Relaxed structures from a DFT study of Al on Ga's site next to N on O's site in InGaZnO4 (P2/m); Ga and Zn ordered in rows

They can include metastable forms, forms that only their symmetry keeps from distorting, and reference structures, such as a clean host or a free molecule. Many lattices were held, and may come from another functional. Learned potentials proposed many of the starting structures, and made any amorphous part.

A supercell with the defect (1 Al, 11 Ga, 12 In, 1 N, 47 O and 12 Zn atoms, charge +2, net moment 1 μB), relaxed in r2SCAN:
84
Lattice="1.6403 4.7527 -8.5799 1.5974 -6.6892 -8.6074 -9.9304 5.6838 -0.0275" pbc="T T T"
Ga -1.717 0.858 -17.133
O -0.127 -0.194 -16.893
O -5.037 2.82 -16.84
O -1.731 0.828 -15.013
O -6.658 3.787 -14.921
Ga -5.035 2.788 -14.758
Zn -0.029 -0.047 -14.523
O -3.36 -0.096 -12.752
O -5.028 2.804 -12.821
O -6.664 5.691 -12.765
O -1.657 2.805 -12.703
O 1.66 -2.855 -12.582
O 0.031 0.041 -12.555
In -3.356 3.751 -11.791
In -5.044 0.922 -11.692
In -1.689 0.921 -11.639
In -6.628 3.781 -11.65
In -3.467 -1.877 -11.47
In 0.072 -1.855 -11.466
In 1.654 0.98 -11.549
O -0.167 -3.835 -10.659
O -3.381 1.865 -10.691
O -4.953 4.717 -10.689
O -1.727 -1.036 -10.634
O -1.692 4.684 -10.632
O -6.618 7.595 -10.604
O -5.09 -0.943 -10.468
O -6.659 1.869 -10.521
O -0.049 1.942 -10.453
O 1.701 -0.92 -10.435
Zn -3.371 1.813 -8.756
Ga -1.7 4.711 -8.801
Zn -5.044 4.742 -8.748
Zn -0.078 -3.858 -8.626
Zn -1.706 -0.985 -8.612
Ga -6.692 1.864 -8.583
Zn 1.593 4.757 -8.603
Zn -6.636 7.568 -8.617
Ga -5.061 -1.001 -8.528
Ga -0.063 1.912 -8.514
Ga -8.309 4.729 -8.52
O -3.425 -2.003 -8.411
O -6.686 3.747 -8.366
O 0.004 -1.91 -8.297
O -8.299 0.934 -8.309
O -5.063 0.899 -8.34
O 1.558 0.942 -8.32
O -3.267 3.809 -8.293
O -4.92 6.629 -8.272
O -1.683 0.966 -8.246
O -0.185 3.828 -8.209
Al -3.462 3.71 -6.489
O -5.048 -1.032 -6.443
O -6.729 1.853 -6.432
O -0.086 1.903 -6.402
O -8.35 4.696 -6.444
O -0.019 -3.806 -6.339
O -1.637 -0.933 -6.328
O -3.329 1.968 -6.281
O -4.912 4.692 -6.308
O -6.552 7.577 -6.312
Zn -3.337 -1.966 -6.094
Ga -0.025 -1.917 -6.119
Ga -8.32 0.919 -6.125
Zn -5.022 0.921 -6.103
Ga -1.699 0.969 -6.135
Ga -4.948 6.59 -6.09
Zn -6.656 3.777 -6.022
Zn -8.305 6.644 -6.049
Zn -0.014 3.827 -5.949
N -1.968 4.597 -5.837
O -2.657 4.196 -4.688
O 0.015 -1.917 -4.178
O -1.677 0.964 -4.193
O -4.941 0.984 -4.12
O -8.284 6.645 -4.067
O -6.561 3.841 -4.032
In -1.646 -0.99 -3.142
In -3.307 1.823 -3.066
In -6.624 1.894 -3.097
In -0.005 1.912 -3.003
In -8.303 4.752 -3.035
O -0.087 -0.014 -2.008
O -4.877 2.842 -1.955

A supercell with the defect (1 Al, 11 Ga, 12 In, 1 N, 47 O and 12 Zn atoms, charge +2, net moment 1 μB), relaxed in HSE06:
84
Lattice="1.6403 4.7527 -8.5799 1.5974 -6.6892 -8.6074 -9.9304 5.6838 -0.0275" pbc="T T T"
O -5.031 2.821 -16.84
O -1.739 0.828 -15.013
O -6.643 3.796 -14.914
Ga -5.027 2.791 -14.753
Zn -0.029 -0.026 -14.51
O -5.025 2.803 -12.815
O -6.664 5.691 -12.758
O -3.364 -0.097 -12.744
O -1.659 2.806 -12.686
O 1.663 -2.854 -12.572
O 0.029 0.045 -12.541
In -3.359 3.747 -11.784
In -5.046 0.922 -11.692
In -6.628 3.78 -11.653
In -1.69 0.919 -11.637
In -3.478 -1.872 -11.461
In 0.077 -1.852 -11.463
In 1.654 0.979 -11.549
O -0.167 -3.834 -10.678
O -1.73 -1.042 -10.652
O -3.381 1.859 -10.699
O -4.958 4.718 -10.701
O -1.692 4.676 -10.624
O -6.622 7.596 -10.618
O -5.094 -0.942 -10.472
O -6.659 1.869 -10.531
O -0.047 1.938 -10.457
O 1.7 -0.921 -10.442
Zn -3.371 1.807 -8.762
Zn -5.051 4.747 -8.758
Ga -1.695 4.71 -8.799
Zn -0.075 -3.854 -8.636
Zn -1.706 -0.987 -8.621
Ga -6.694 1.862 -8.596
Zn -6.638 7.571 -8.626
Ga -5.065 -1.003 -8.532
Ga -0.065 1.905 -8.521
Ga -8.313 4.724 -8.525
Ga -3.322 7.547 -8.534
O -3.432 -2.007 -8.423
O -6.694 3.741 -8.376
O 0.006 -1.907 -8.308
O -8.293 0.94 -8.316
O -5.073 0.894 -8.349
O 1.552 0.934 -8.325
O -1.678 0.965 -8.25
O -3.264 3.813 -8.304
O -1.733 6.498 -8.311
O -4.918 6.633 -8.284
O -0.186 3.819 -8.222
Al -3.466 3.709 -6.509
O -5.049 -1.032 -6.442
O -6.731 1.85 -6.423
O -0.09 1.895 -6.397
O -8.356 4.69 -6.442
O -0.006 -3.798 -6.332
O -1.63 -0.931 -6.322
O -3.324 1.97 -6.285
O -4.909 4.697 -6.305
O -6.544 7.582 -6.304
Zn -3.338 -1.964 -6.082
Ga -0.023 -1.914 -6.108
Ga -8.314 0.923 -6.116
Zn -5.023 0.921 -6.093
Ga -1.697 0.968 -6.125
Ga -4.945 6.593 -6.078
Zn -6.657 3.775 -6.014
Zn -8.302 6.639 -6.045
Zn 0.007 3.816 -5.941
N -1.987 4.594 -5.829
O -2.631 4.21 -4.692
O 0.009 -1.915 -4.169
O -1.687 0.959 -4.184
O -4.939 0.979 -4.102
O -8.283 6.645 -4.058
O -6.566 3.842 -4.02
In -1.647 -0.994 -3.133
In -6.626 1.895 -3.1
In -3.31 1.806 -3.043
In -0.007 1.912 -3.01
In -8.307 4.753 -3.036
O -0.086 -0.01 -2.021
O -4.878 2.848 -1.969
Zn -0.042 0.008 -0.028

A supercell with the defect (1 Al, 11 Ga, 12 In, 1 N, 47 O and 12 Zn atoms, charge +2, net moment 1 μB), relaxed in PBEsol:
84
Lattice="1.6403 4.7527 -8.5799 1.5974 -6.6892 -8.6074 -9.9304 5.6838 -0.0275" pbc="T T T"
Ga -1.719 0.858 -17.133
O -0.125 -0.193 -16.892
O -5.039 2.818 -16.84
O -1.728 0.83 -15.014
O -6.664 3.783 -14.926
Ga -5.035 2.788 -14.757
Zn -0.029 -0.064 -14.527
O -5.027 2.805 -12.82
O -6.665 5.691 -12.765
O -3.358 -0.095 -12.749
O -1.658 2.806 -12.702
O 1.659 -2.854 -12.584
O 0.029 0.04 -12.558
In -3.357 3.751 -11.788
In -5.043 0.921 -11.693
In -6.629 3.781 -11.651
In -1.689 0.921 -11.639
In 1.653 0.98 -11.551
In -3.469 -1.876 -11.468
In 0.071 -1.855 -11.462
O -0.166 -3.836 -10.654
O -3.381 1.865 -10.69
O -4.955 4.72 -10.689
O -1.728 -1.035 -10.629
O -1.692 4.684 -10.632
O -6.619 7.595 -10.603
O -5.092 -0.942 -10.469
O -6.66 1.87 -10.523
O -0.048 1.94 -10.454
O 1.701 -0.92 -10.435
Zn -3.369 1.811 -8.758
Ga -1.699 4.711 -8.801
Zn -5.046 4.746 -8.749
Zn -0.078 -3.858 -8.626
Zn -1.706 -0.985 -8.61
Ga -6.691 1.864 -8.585
Zn 1.594 4.759 -8.602
Zn -6.636 7.57 -8.62
Ga -5.061 -1.002 -8.529
Ga -0.062 1.911 -8.515
Ga -8.31 4.728 -8.519
O -3.422 -2.002 -8.41
O -6.683 3.749 -8.361
O 0.001 -1.913 -8.295
O -8.3 0.935 -8.305
O -5.06 0.9 -8.336
O 1.562 0.942 -8.315
O -3.271 3.808 -8.307
O -4.923 6.629 -8.27
O -1.683 0.964 -8.245
O -0.182 3.831 -8.209
Al -3.457 3.712 -6.493
O -5.046 -1.032 -6.445
O -6.728 1.853 -6.431
O -0.082 1.907 -6.403
O -8.351 4.696 -6.442
O -0.026 -3.81 -6.343
O -1.641 -0.935 -6.331
O -3.328 1.96 -6.28
O -4.918 4.696 -6.306
O -6.555 7.576 -6.313
Zn -3.338 -1.968 -6.091
Ga -0.027 -1.919 -6.119
Ga -8.321 0.917 -6.125
Zn -5.022 0.92 -6.104
Ga -1.695 0.968 -6.133
Ga -4.947 6.593 -6.088
Zn -6.656 3.776 -6.023
Zn -0.03 3.839 -5.951
Zn -8.306 6.644 -6.05
N -1.954 4.602 -5.841
O -2.64 4.206 -4.691
O 0.015 -1.917 -4.177
O -1.673 0.963 -4.189
O -4.941 0.983 -4.122
O -8.284 6.645 -4.07
O -6.563 3.842 -4.036
In -1.645 -0.991 -3.139
In -3.307 1.821 -3.064
In -6.625 1.895 -3.101
In -0.005 1.912 -3.003
In -8.304 4.752 -3.036
O -0.085 -0.014 -2.004
O -4.88 2.842 -1.958

A supercell with the defect (1 Al, 11 Ga, 12 In, 1 N, 47 O and 12 Zn atoms, charge +2, net moment 1 μB), relaxed in RPBE:
84
Lattice="1.6403 4.7527 -8.5799 1.5974 -6.6892 -8.6074 -9.9304 5.6838 -0.0275" pbc="T T T"
O -0.127 -0.205 -16.865
O -5.042 2.821 -16.85
O -1.723 0.822 -15.005
O -6.678 3.778 -14.919
Ga -5.043 2.785 -14.761
Zn -0.035 -0.096 -14.525
O -3.348 -0.091 -12.755
O -5.029 2.804 -12.825
O -6.662 5.696 -12.763
O -1.647 2.807 -12.715
O 1.656 -2.849 -12.573
O 0.042 0.035 -12.553
In -3.349 3.761 -11.812
In -5.034 0.921 -11.694
In -6.621 3.784 -11.653
In -1.68 0.926 -11.642
In -3.443 -1.882 -11.499
In 1.659 0.987 -11.543
In 0.08 -1.851 -11.426
O -3.374 1.88 -10.698
O -4.939 4.719 -10.691
O -1.69 4.707 -10.654
O -0.169 -3.842 -10.643
O -1.727 -1.022 -10.619
O -6.607 7.6 -10.595
O -5.074 -0.944 -10.477
O -6.65 1.873 -10.519
O -0.048 1.953 -10.453
O 1.724 -0.91 -10.424
Zn -3.371 1.814 -8.768
Zn -5.044 4.739 -8.753
Ga -1.703 4.715 -8.826
Zn -0.089 -3.868 -8.622
Zn -1.707 -0.98 -8.605
Ga -6.694 1.862 -8.583
Zn 1.581 4.751 -8.598
Zn -6.633 7.566 -8.612
Ga -5.059 -1.007 -8.539
Ga -0.062 1.922 -8.515
Ga -8.307 4.732 -8.512
Ga -3.308 7.544 -8.536
O -3.42 -2.006 -8.409
O -6.68 3.748 -8.353
O 0.004 -1.915 -8.311
O -8.302 0.93 -8.317
O -5.057 0.898 -8.341
O 1.559 0.948 -8.32
O -3.267 3.808 -8.303
O -4.916 6.626 -8.277
O -1.684 0.972 -8.248
O -0.197 3.84 -8.198
Al -3.474 3.701 -6.501
O -5.049 -1.038 -6.437
O -6.735 1.849 -6.431
O -0.081 1.919 -6.398
O -8.357 4.7 -6.434
O -0.035 -3.818 -6.341
O -1.638 -0.932 -6.329
O -3.333 1.965 -6.26
O -4.916 4.687 -6.295
O -6.553 7.571 -6.313
Zn -3.334 -1.974 -6.107
Ga -0.03 -1.926 -6.117
Ga -8.327 0.914 -6.123
Zn -5.026 0.914 -6.118
Ga -1.692 0.974 -6.138
Ga -4.941 6.589 -6.092
Zn -6.661 3.774 -6.026
Zn -8.31 6.651 -6.045
Zn -0.059 3.851 -5.939
N -2.008 4.567 -5.786
O -2.69 4.179 -4.616
O 0.025 -1.918 -4.177
O -1.653 0.971 -4.198
O -4.945 0.996 -4.139
O -8.282 6.649 -4.067
O -6.557 3.843 -4.043
In -1.641 -0.982 -3.15
In -6.619 1.899 -3.096
In -3.298 1.854 -3.119
In 0.001 1.915 -2.987
In -8.295 4.755 -3.032
O -0.084 -0.018 -2
O -4.864 2.843 -1.963
